Relaxed point defects in PdZn5Cu2 (I4/mmm)

Each is one defect in a periodic cell, named by the atoms that it adds and removes. Nearby atoms may have rearranged, and its site needn't be the most stable one. Unless it was free, the lattice is the bulk crystal's, which may come from another functional.

One Pd vacancy (Cu16Pd7Zn40), relaxed in r2SCAN:
63
Lattice="6.0248 6.0248 -5.8359 6.0248 6.0248 5.8359 6.0248 -6.0248 5.8359" pbc="T T T"
Zn 4.621 4.621 -4.459
Zn 7.428 4.621 -4.459
Zn 7.428 7.428 -4.459
Pd 3.012 3.012 -2.918
Zn 6.025 6.025 -2.831
Zn 4.546 1.536 -1.48
Zn 7.503 1.536 -1.48
Zn 10.514 4.546 -1.48
Zn 10.514 7.503 -1.48
Zn 4.488 4.488 -1.428
Zn 7.562 4.488 -1.428
Zn 7.562 7.562 -1.428
Cu 3.067 0 0
Pd 6.025 0 0
Cu 8.983 0 0
Zn 2.931 2.931 0
Zn 9.118 2.931 0
Cu 6.025 3.016 0
Pd 6.025 6.025 0
Cu 9.033 6.025 0
Zn 9.118 9.118 0
Zn 10.646 1.404 1.377
Zn 4.488 4.488 1.428
Zn 7.562 4.488 1.428
Zn 7.562 7.562 1.428
Zn 4.546 1.536 1.48
Zn 7.503 1.536 1.48
Zn 10.514 4.546 1.48
Zn 10.514 7.503 1.48
Cu 2.95 0 2.848
Cu 9.1 0 2.848
Cu 12.05 2.95 2.848
Zn 6.025 6.025 2.831
Cu 12.05 9.1 2.848
Pd 3.012 -3.012 2.918
Zn 6.025 0 2.918
Pd 3.012 3.012 2.918
Pd 9.037 3.012 2.918
Zn 12.05 6.025 2.918
Cu 6.025 -3.075 2.988
Cu 6.025 3.075 2.988
Cu 8.974 6.025 2.988
Cu 15.125 6.025 2.988
Zn 7.56 -1.479 4.356
Zn 7.56 1.479 4.356
Zn 10.512 1.537 4.408
Zn 10.571 4.489 4.356
Zn 13.528 4.489 4.356
Zn 4.621 4.621 4.459
Zn 7.428 4.621 4.459
Zn 7.428 7.428 4.459
Cu 6.025 -2.958 5.836
Pd 6.025 0 5.836
Cu 9.041 0 5.836
Cu 6.025 2.958 5.836
Cu 12.05 3.009 5.836
Zn 8.956 3.094 5.836
Zn 7.56 -1.479 7.316
Zn 7.56 1.479 7.316
Zn 10.512 1.537 7.264
Zn 10.571 4.489 7.316
Zn 13.528 4.489 7.316
Zn 10.646 1.404 10.295

One Cu vacancy (Cu15Pd8Zn40), relaxed in r2SCAN:
63
Lattice="6.0248 6.0248 -5.8359 6.0248 6.0248 5.8359 6.0248 -6.0248 5.8359" pbc="T T T"
Zn 6.025 5.897 -3.046
Zn 4.508 4.437 -1.567
Zn 7.542 4.437 -1.567
Zn 7.463 7.383 -1.454
Zn 10.385 7.594 -1.407
Cu 3.035 0.137 0
Cu 9.015 0.137 0
Pd 6.025 0.216 0
Zn 3.028 3.012 0
Cu 6.025 3.012 0
Zn 9.022 3.012 0
Pd 6.025 5.809 0
Cu 9.015 5.888 0
Zn 10.66 1.532 1.385
Zn 13.439 1.532 1.385
Zn 10.66 4.492 1.385
Zn 13.439 4.492 1.385
Zn 10.385 7.594 1.407
Zn 4.587 -1.358 1.454
Zn 7.463 -1.358 1.454
Zn 7.463 7.383 1.454
Zn 4.508 1.588 1.567
Zn 7.542 1.588 1.567
Zn 4.508 4.437 1.567
Zn 7.542 4.437 1.567
Cu 12.05 9.037 2.736
Zn 12.05 6.153 2.79
Pd 3.228 -3.012 2.919
Pd 8.822 -3.012 2.919
Cu 3.012 0 2.918
Cu 9.037 0 2.918
Pd 9.252 3.012 2.917
Pd 14.847 3.012 2.917
Cu 9.037 6.025 2.918
Zn 6.025 0.128 3.046
Cu 12.05 3.012 3.025
Zn 6.025 5.897 3.046
Cu 6.025 3.012 3.1
Zn 10.533 7.613 4.269
Zn 13.566 7.613 4.269
Zn 10.612 1.358 4.382
Zn 7.689 1.569 4.429
Zn 7.689 4.456 4.429
Zn 16.41 4.456 4.429
Zn 10.612 4.667 4.382
Zn 13.487 4.667 4.382
Zn 4.635 -4.492 4.451
Zn 7.415 -4.492 4.451
Zn 4.635 -1.532 4.451
Zn 7.415 -1.532 4.451
Cu 9.059 -0.137 5.836
Pd 6.025 0.172 5.836
Cu 6.025 3.012 5.836
Zn 9.312 3.012 5.836
Cu 12.05 3.012 5.836
Zn 14.787 3.012 5.836
Pd 6.025 5.853 5.836
Zn 7.689 1.569 7.243
Zn 7.689 4.456 7.243
Zn 16.41 4.456 7.243
Zn 10.612 1.358 7.289
Cu 12.05 3.012 8.647
Cu 9.037 0 8.754

One Zn vacancy (Cu16Pd8Zn39), relaxed in r2SCAN:
63
Lattice="6.0248 6.0248 -5.8359 6.0248 6.0248 5.8359 6.0248 -6.0248 5.8359" pbc="T T T"
Zn 4.644 4.644 -4.299
Zn 7.406 4.644 -4.299
Zn 7.406 7.406 -4.299
Pd 3.111 3.111 -2.918
Pd 8.939 3.111 -2.918
Pd 8.939 8.939 -2.918
Zn 1.552 1.552 -1.495
Zn 10.498 1.552 -1.495
Zn 4.644 4.644 -1.537
Zn 7.406 4.644 -1.537
Zn 7.406 7.406 -1.537
Zn 10.498 10.498 -1.495
Cu 6.025 3.056 -0.055
Cu 8.994 6.025 -0.055
Pd 6.025 0 0
Zn 3.012 3.012 0
Zn 9.037 3.012 0
Zn 9.037 9.037 0
Cu 2.969 0 0.055
Cu 9.081 0 0.055
Cu 12.05 2.969 0.055
Cu 12.05 9.081 0.055
Pd 6.025 6.025 0.154
Zn 4.543 1.54 1.444
Zn 7.507 1.54 1.444
Zn 10.51 4.543 1.444
Zn 10.51 7.507 1.444
Zn 10.669 1.381 1.537
Zn 4.473 4.473 1.495
Zn 7.576 4.473 1.495
Zn 7.576 7.576 1.495
Cu 3.093 0 2.918
Zn 6.025 0 2.918
Cu 8.957 0 2.918
Pd 9.135 2.914 2.918
Cu 6.025 3.025 2.918
Cu 12.05 3.093 2.918
Zn 6.025 6.025 2.918
Cu 9.024 6.025 2.918
Zn 12.05 6.025 2.918
Cu 12.05 8.957 2.918
Zn 10.669 1.381 4.299
Zn 7.576 4.473 4.341
Zn 4.543 -1.54 4.392
Zn 7.507 -1.54 4.392
Zn 4.543 1.54 4.392
Zn 7.507 1.54 4.392
Zn 10.51 4.543 4.392
Zn 13.59 4.543 4.392
Zn 10.51 7.507 4.392
Zn 13.59 7.507 4.392
Pd 6.025 6.025 5.682
Pd 6.025 0 5.836
Cu 9.081 0 5.781
Zn 9.037 3.012 5.836
Cu 12.05 2.969 5.781
Zn 7.565 -1.482 7.28
Zn 7.565 1.482 7.28
Zn 10.498 1.552 7.331
Zn 10.568 4.485 7.28
Zn 13.531 4.485 7.28
Cu 9.05 0 8.754
Cu 12.05 2.999 8.754
